Relaxed surfaces of Ti5Sc2Al13 (P4/mmm)

Miller indices refer to the conventional cell with roughly a = 4.0 Å, c = 20.7 Å. A slab's termination, or an adsorbate's site, needn't be the most stable one. Unless it was free, the lattice is the bulk crystal's, which may come from another functional.

A (115) slab (130 Al, 20 Sc and 50 Ti atoms), relaxed in r2SCAN:
200
Lattice="5.6743 0 0 0 49.7572 0 0 0 24.5321" pbc="T T F"
Sc 2.837 22.911 7.246
Sc 0 47.789 7.246
Al 1.429 20.33 7.371
Al 4.246 20.33 7.371
Al 1.409 45.208 7.371
Al 4.266 45.208 7.371
Al 1.402 6.075 7.52
Al 4.272 6.075 7.52
Al 2.837 8.433 7.528
Al 1.413 10.833 7.531
Al 4.261 10.833 7.531
Al 0 13.205 7.547
Al 1.417 15.593 7.534
Al 4.257 15.593 7.534
Al 2.837 17.933 7.471
Al 0 23.157 7.5
Al 1.435 30.953 7.52
Al 4.239 30.953 7.52
Al 0 33.312 7.528
Al 1.424 35.712 7.531
Al 4.251 35.712 7.531
Al 2.837 38.083 7.547
Al 1.42 40.472 7.534
Al 4.254 40.472 7.534
Al 0 42.812 7.471
Al 2.837 48.036 7.5
Ti 1.444 0.749 7.635
Ti 4.23 0.749 7.635
Sc 2.837 3.517 7.557
Al 0 3.642 7.551
Ti 1.393 25.628 7.635
Ti 4.281 25.628 7.635
Sc 0 28.396 7.557
Al 2.837 28.521 7.551
Ti 0 17.986 7.818
Ti 2.837 42.864 7.818
Ti 0 8.462 7.853
Ti 2.837 13.208 7.864
Ti 2.837 33.341 7.853
Ti 0 38.087 7.864
Sc 0 21.319 9.777
Al 2.837 21.489 9.833
Ti 1.437 24.039 9.823
Ti 4.238 24.039 9.823
Sc 2.837 46.198 9.777
Al 0 46.367 9.833
Ti 1.4 48.917 9.823
Ti 4.274 48.917 9.823
Al 2.837 1.734 9.855
Sc 0 1.945 9.934
Al 1.425 4.419 9.913
Al 4.249 4.419 9.913
Al 0 6.785 9.94
Al 1.451 18.86 9.884
Al 4.223 18.86 9.884
Al 0 26.613 9.855
Sc 2.837 26.823 9.934
Al 1.412 29.297 9.913
Al 4.262 29.297 9.913
Al 2.837 31.663 9.94
Al 1.386 43.739 9.884
Al 4.288 43.739 9.884
Ti 2.837 6.819 10.025
Al 1.436 9.232 9.962
Al 4.239 9.232 9.962
Ti 0 11.628 10.042
Al 2.837 11.6 9.966
Al 1.401 14.038 9.97
Al 4.273 14.038 9.97
Al 0 16.414 9.955
Ti 0 31.698 10.025
Al 1.402 34.111 9.962
Al 4.273 34.111 9.962
Al 0 36.478 9.966
Ti 2.837 36.506 10.042
Al 1.436 38.917 9.97
Al 4.238 38.917 9.97
Al 2.837 41.292 9.955
Ti 2.837 16.44 10.053
Ti 0 41.319 10.053
Al 0 0.156 12.229
Al 2.837 5.19 12.246
Sc 2.837 19.758 12.189
Al 2.837 25.034 12.229
Al 0 30.069 12.246
Sc 0 44.637 12.189
Sc 2.837 0.267 12.343
Al 1.425 2.765 12.253
Al 4.249 2.765 12.253
Ti 0 5.176 12.255
Al 1.417 7.599 12.258
Al 4.257 7.599 12.258
Al 0 10.013 12.266
Ti 2.837 10.013 12.266
Al 1.417 12.426 12.274
Al 4.257 12.426 12.274
Ti 0 14.85 12.277
Al 2.837 14.835 12.286
Al 1.425 17.261 12.279
Al 4.249 17.261 12.279
Al 0 19.87 12.303
Ti 1.419 22.452 12.266
Ti 4.256 22.452 12.266
Sc 0 25.146 12.343
Al 1.412 27.643 12.253
Al 4.263 27.643 12.253
Ti 2.837 30.054 12.255
Al 1.42 32.478 12.258
Al 4.254 32.478 12.258
Ti 0 34.891 12.266
Al 2.837 34.891 12.266
Al 1.42 37.305 12.274
Al 4.254 37.305 12.274
Al 0 39.714 12.286
Ti 2.837 39.728 12.277
Al 1.412 42.139 12.279
Al 4.263 42.139 12.279
Al 2.837 44.748 12.303
Ti 1.419 47.331 12.266
Ti 4.256 47.331 12.266
Ti 2.837 3.585 14.479
Ti 0 8.398 14.49
Ti 2.837 13.206 14.507
Ti 0 28.464 14.479
Ti 2.837 33.276 14.49
Ti 0 38.085 14.507
Al 1.451 1.165 14.648
Al 4.223 1.165 14.648
Al 0 3.612 14.577
Al 1.401 5.987 14.562
Al 4.273 5.987 14.562
Al 2.837 8.426 14.566
Al 1.436 10.793 14.57
Al 4.239 10.793 14.57
Al 0 13.241 14.592
Al 1.425 15.607 14.619
Al 4.249 15.607 14.619
Sc 0 18.081 14.598
Al 1.386 26.044 14.648
Al 4.288 26.044 14.648
Al 2.837 28.49 14.577
Al 1.436 30.866 14.562
Al 4.238 30.866 14.562
Al 0 33.304 14.566
Al 1.402 35.671 14.57
Al 4.273 35.671 14.57
Al 2.837 38.119 14.592
Al 1.412 40.485 14.619
Al 4.262 40.485 14.619
Sc 2.837 42.959 14.598
Al 2.837 18.291 14.678
Ti 1.4 20.865 14.709
Ti 4.274 20.865 14.709
Al 0 23.415 14.699
Al 0 43.17 14.678
Ti 1.437 45.744 14.709
Ti 4.238 45.744 14.709
Al 2.837 48.294 14.699
Sc 2.837 23.585 14.755
Sc 0 48.464 14.755
Ti 0 2.04 16.714
Ti 2.837 6.817 16.668
Ti 0 11.563 16.68
Ti 2.837 26.918 16.714
Ti 0 31.696 16.668
Ti 2.837 36.442 16.68
Ti 1.444 19.276 16.897
Ti 4.23 19.276 16.897
Ti 1.393 44.155 16.897
Ti 4.281 44.155 16.897
Al 1.417 4.432 16.998
Al 4.257 4.432 16.998
Al 0 6.821 16.985
Al 1.413 9.192 17.002
Al 4.261 9.192 17.002
Al 2.837 11.592 17.004
Al 1.402 13.951 17.012
Al 4.272 13.951 17.012
Al 0 16.383 16.981
Sc 2.837 16.508 16.975
Al 2.837 21.747 17.032
Al 1.42 29.311 16.998
Al 4.254 29.311 16.998
Al 2.837 31.699 16.985
Al 1.424 34.071 17.002
Al 4.251 34.071 17.002
Al 0 36.471 17.004
Al 1.435 38.829 17.012
Al 4.239 38.829 17.012
Al 2.837 41.262 16.981
Sc 0 41.387 16.975
Al 0 46.625 17.032
Al 2.837 2.092 17.061
Al 0 26.971 17.061
Al 1.409 24.574 17.161
Al 4.266 24.574 17.161
Al 1.429 49.453 17.161
Al 4.246 49.453 17.161
Sc 0 21.993 17.286
Sc 2.837 46.872 17.286

A (001) slab (26 Al, 4 Sc and 10 Ti atoms, net moment 0.2 μB), relaxed in r2SCAN with the first 30 atoms held:
40
Lattice="4.0123 0 0 0 4.0123 0 0 0 53.7627" pbc="T T F"
Ti 0 0 13.341
Al 2.006 2.006 13.341
Al 2.006 0 15.301
Al 0 2.006 15.301
Al 2.006 2.006 17.247
Ti 0 0 17.272
Al 2.006 0 19.232
Al 0 2.006 19.232
Sc 0 0 21.245
Al 2.006 2.006 21.423
Ti 2.006 0 23.56
Ti 0 2.006 23.56
Al 2.006 2.006 25.697
Sc 0 0 25.875
Al 2.006 0 27.888
Al 0 2.006 27.888
Ti 0 0 29.847
Al 2.006 2.006 29.873
Al 2.006 0 31.819
Al 0 2.006 31.819
Ti 0 0 33.779
Al 2.006 2.006 33.779
Al 2.006 0 35.739
Al 0 2.006 35.739
Ti 0 0 37.71
Al 2.006 2.006 37.685
Al 2.006 0 39.67
Al 0 2.006 39.67
Sc 0 0 41.683
Al 2.006 2.006 41.861
Al 2.006 0 7.408
Al 0 2.006 7.408
Ti 0 0 9.42
Al 2.006 2.006 9.374
Al 2.006 0 11.37
Al 0 2.006 11.37
Ti 2.006 0 44.037
Ti 0 2.006 44.037
Al 2.006 2.006 45.998
Sc 0 0 46.493

A (113) slab (104 Al, 16 Sc and 40 Ti atoms), relaxed in r2SCAN:
160
Lattice="5.6743 0 0 0 44.2789 0 0 0 26.0852" pbc="T T F"
Al 1.381 14.087 7.595
Al 4.293 14.087 7.595
Al 1.456 36.227 7.595
Al 4.218 36.227 7.595
Al 0 11.785 7.999
Al 2.837 33.924 7.999
Ti 2.837 11.863 8.342
Ti 0 34.003 8.342
Sc 0 20.926 8.439
Sc 2.837 43.065 8.439
Al 1.418 9.517 8.554
Al 4.256 9.517 8.554
Al 2.837 20.797 8.563
Al 1.419 31.657 8.554
Al 4.255 31.657 8.554
Al 0 42.936 8.563
Al 2.837 7.205 9.066
Ti 1.386 18.322 9.136
Ti 4.288 18.322 9.136
Al 0 29.344 9.066
Ti 1.451 40.461 9.136
Ti 4.223 40.461 9.136
Al 0 15.76 9.341
Al 2.837 37.899 9.341
Ti 0 7.284 9.373
Ti 2.837 29.423 9.373
Al 1.429 4.899 9.524
Al 4.246 4.899 9.524
Al 1.409 27.039 9.524
Al 4.266 27.039 9.524
Sc 2.837 15.594 9.562
Sc 0 37.733 9.562
Al 0 2.585 9.996
Al 2.837 24.724 9.996
Al 1.394 13.182 10.193
Al 4.28 13.182 10.193
Al 1.443 35.321 10.193
Al 4.231 35.321 10.193
Ti 2.837 2.632 10.282
Ti 0 24.771 10.282
Al 1.419 0.25 10.504
Al 4.255 0.25 10.504
Al 1.418 22.389 10.504
Al 4.256 22.389 10.504
Al 2.837 10.819 10.772
Al 0 32.958 10.772
Ti 0 10.863 10.853
Ti 2.837 33.002 10.853
Al 0 19.763 11.104
Al 2.837 41.903 11.104
Sc 2.837 19.911 11.209
Sc 0 42.051 11.209
Al 1.439 8.516 11.273
Al 4.235 8.516 11.273
Al 1.398 30.655 11.273
Al 4.277 30.655 11.273
Ti 1.42 17.212 11.675
Ti 4.255 17.212 11.675
Ti 1.418 39.352 11.675
Ti 4.257 39.352 11.675
Al 0 6.139 11.752
Ti 2.837 6.185 11.833
Ti 0 28.324 11.833
Al 2.837 28.278 11.752
Al 1.401 3.825 12.207
Al 4.273 3.825 12.207
Sc 0 14.551 12.235
Al 1.436 25.965 12.207
Al 4.238 25.965 12.207
Sc 2.837 36.69 12.235
Al 2.837 14.708 12.275
Al 0 36.848 12.275
Ti 0 1.446 12.723
Al 2.837 1.45 12.702
Al 0 23.59 12.702
Ti 2.837 23.585 12.723
Al 1.4 12.126 12.863
Al 4.274 12.126 12.863
Al 1.437 34.266 12.863
Al 4.238 34.266 12.863
Al 1.4 21.245 13.222
Al 4.274 21.245 13.222
Al 1.437 43.385 13.222
Al 4.238 43.385 13.222
Al 0 9.782 13.383
Ti 2.837 9.786 13.363
Ti 0 31.926 13.363
Al 2.837 31.921 13.383
Al 2.837 18.663 13.81
Al 0 40.803 13.81
Al 1.436 7.407 13.878
Al 4.238 7.407 13.878
Sc 0 18.821 13.851
Al 1.401 29.546 13.878
Al 4.273 29.546 13.878
Sc 2.837 40.96 13.851
Ti 0 5.047 14.252
Al 2.837 5.093 14.333
Al 0 27.233 14.333
Ti 2.837 27.187 14.252
Ti 1.42 16.159 14.41
Ti 4.255 16.159 14.41
Ti 1.418 38.299 14.41
Ti 4.257 38.299 14.41
Al 1.398 2.716 14.813
Al 4.277 2.716 14.813
Al 1.439 24.856 14.813
Al 4.235 24.856 14.813
Sc 2.837 13.46 14.876
Sc 0 35.6 14.876
Al 0 13.608 14.981
Al 2.837 35.748 14.981
Ti 2.837 0.369 15.232
Ti 0 22.509 15.232
Al 0 0.414 15.313
Al 2.837 22.553 15.313
Al 1.418 10.982 15.581
Al 4.256 10.982 15.581
Al 1.419 33.122 15.581
Al 4.255 33.122 15.581
Ti 0 8.6 15.803
Ti 2.837 30.74 15.803
Al 1.394 20.19 15.892
Al 4.28 20.19 15.892
Al 1.443 42.329 15.892
Al 4.231 42.329 15.892
Al 2.837 8.647 16.089
Al 0 30.787 16.089
Sc 2.837 17.778 16.523
Sc 0 39.917 16.523
Al 1.409 6.333 16.561
Al 4.266 6.333 16.561
Al 1.429 28.472 16.561
Al 4.246 28.472 16.561
Ti 2.837 3.949 16.712
Al 0 17.612 16.744
Ti 0 26.088 16.712
Al 2.837 39.751 16.744
Ti 1.386 15.05 16.949
Ti 4.288 15.05 16.949
Ti 1.451 37.189 16.949
Ti 4.223 37.189 16.949
Al 0 4.027 17.019
Al 2.837 26.167 17.019
Al 1.419 1.715 17.531
Al 4.255 1.715 17.531
Al 2.837 12.575 17.522
Al 1.418 23.854 17.531
Al 4.256 23.854 17.531
Al 0 34.714 17.522
Sc 0 12.446 17.647
Sc 2.837 34.585 17.647
Ti 2.837 21.508 17.743
Ti 0 43.648 17.743
Al 0 21.587 18.086
Al 2.837 43.726 18.086
Al 1.381 19.284 18.49
Al 4.293 19.284 18.49
Al 1.456 41.424 18.49
Al 4.218 41.424 18.49

A (100) slab (78 Al, 12 Sc and 30 Ti atoms), relaxed in r2SCAN with the first 40 atoms held:
120
Lattice="4.0123 0 0 0 40.8759 0 0 0 24.9308" pbc="T T F"
Ti 2.006 0 11.462
Sc 0 2.315 11.462
Al 2.006 4.328 11.462
Ti 0 6.287 11.462
Al 2.006 8.259 11.462
Ti 0 10.219 11.462
Al 2.006 12.179 11.462
Ti 0 14.151 11.462
Al 2.006 16.11 11.462
Sc 0 18.123 11.462
Ti 2.006 20.438 11.462
Sc 0 22.753 11.462
Al 2.006 24.766 11.462
Ti 0 26.725 11.462
Al 2.006 28.697 11.462
Ti 0 30.657 11.462
Al 2.006 32.617 11.462
Ti 0 34.589 11.462
Al 2.006 36.548 11.462
Sc 0 38.561 11.462
Ti 0 0 13.468
Al 2.006 2.137 13.468
Al 0 4.328 13.468
Al 2.006 6.313 13.468
Al 0 8.259 13.468
Al 2.006 10.219 13.468
Al 0 12.179 13.468
Al 2.006 14.125 13.468
Al 0 16.11 13.468
Al 2.006 18.301 13.468
Ti 0 20.438 13.468
Al 2.006 22.575 13.468
Al 0 24.766 13.468
Al 2.006 26.751 13.468
Al 0 28.697 13.468
Al 2.006 30.657 13.468
Al 0 32.617 13.468
Al 2.006 34.563 13.468
Al 0 36.548 13.468
Al 2.006 38.739 13.468
Sc 0 2.316 7.217
Sc 0 18.122 7.217
Sc 0 22.754 7.217
Sc 0 38.56 7.217
Al 2.006 4.421 7.426
Al 2.006 8.277 7.405
Al 2.006 12.161 7.405
Al 2.006 16.017 7.426
Al 2.006 24.859 7.426
Al 2.006 28.715 7.405
Al 2.006 32.599 7.405
Al 2.006 36.455 7.426
Ti 2.006 0 7.53
Ti 2.006 20.438 7.53
Ti 0 6.331 7.635
Ti 0 14.107 7.635
Ti 0 26.769 7.635
Ti 0 34.545 7.635
Ti 0 10.219 7.656
Ti 0 30.657 7.656
Al 2.006 2.141 9.341
Al 2.006 18.297 9.341
Al 2.006 22.579 9.341
Al 2.006 38.735 9.341
Ti 0 0 9.397
Al 0 4.29 9.408
Al 0 16.148 9.408
Ti 0 20.438 9.397
Al 0 24.728 9.408
Al 0 36.586 9.408
Al 2.006 6.299 9.468
Al 0 8.262 9.479
Al 2.006 10.219 9.469
Al 0 12.176 9.479
Al 2.006 14.139 9.468
Al 2.006 26.736 9.468
Al 0 28.7 9.479
Al 2.006 30.657 9.469
Al 0 32.614 9.479
Al 2.006 34.577 9.468
Ti 0 6.293 15.433
Ti 0 10.219 15.416
Ti 0 14.145 15.433
Ti 0 26.731 15.433
Ti 0 30.657 15.416
Ti 0 34.583 15.433
Sc 0 2.308 15.491
Al 2.006 4.346 15.508
Al 2.006 8.249 15.492
Al 2.006 12.189 15.492
Al 2.006 16.092 15.508
Sc 0 18.13 15.491
Sc 0 22.746 15.491
Al 2.006 24.784 15.508
Al 2.006 28.687 15.492
Al 2.006 32.626 15.492
Al 2.006 36.53 15.508
Sc 0 38.568 15.491
Ti 2.006 0 15.688
Ti 2.006 20.438 15.688
Al 0 8.26 17.447
Al 0 12.178 17.447
Al 0 28.698 17.447
Al 0 32.616 17.447
Ti 0 0 17.511
Al 2.006 2.251 17.451
Al 0 4.35 17.542
Al 2.006 6.29 17.511
Al 2.006 10.219 17.467
Al 2.006 14.148 17.511
Al 0 16.088 17.542
Al 2.006 18.187 17.451
Ti 0 20.438 17.511
Al 2.006 22.689 17.451
Al 0 24.787 17.542
Al 2.006 26.728 17.511
Al 2.006 30.657 17.467
Al 2.006 34.586 17.511
Al 0 36.526 17.542
Al 2.006 38.625 17.451
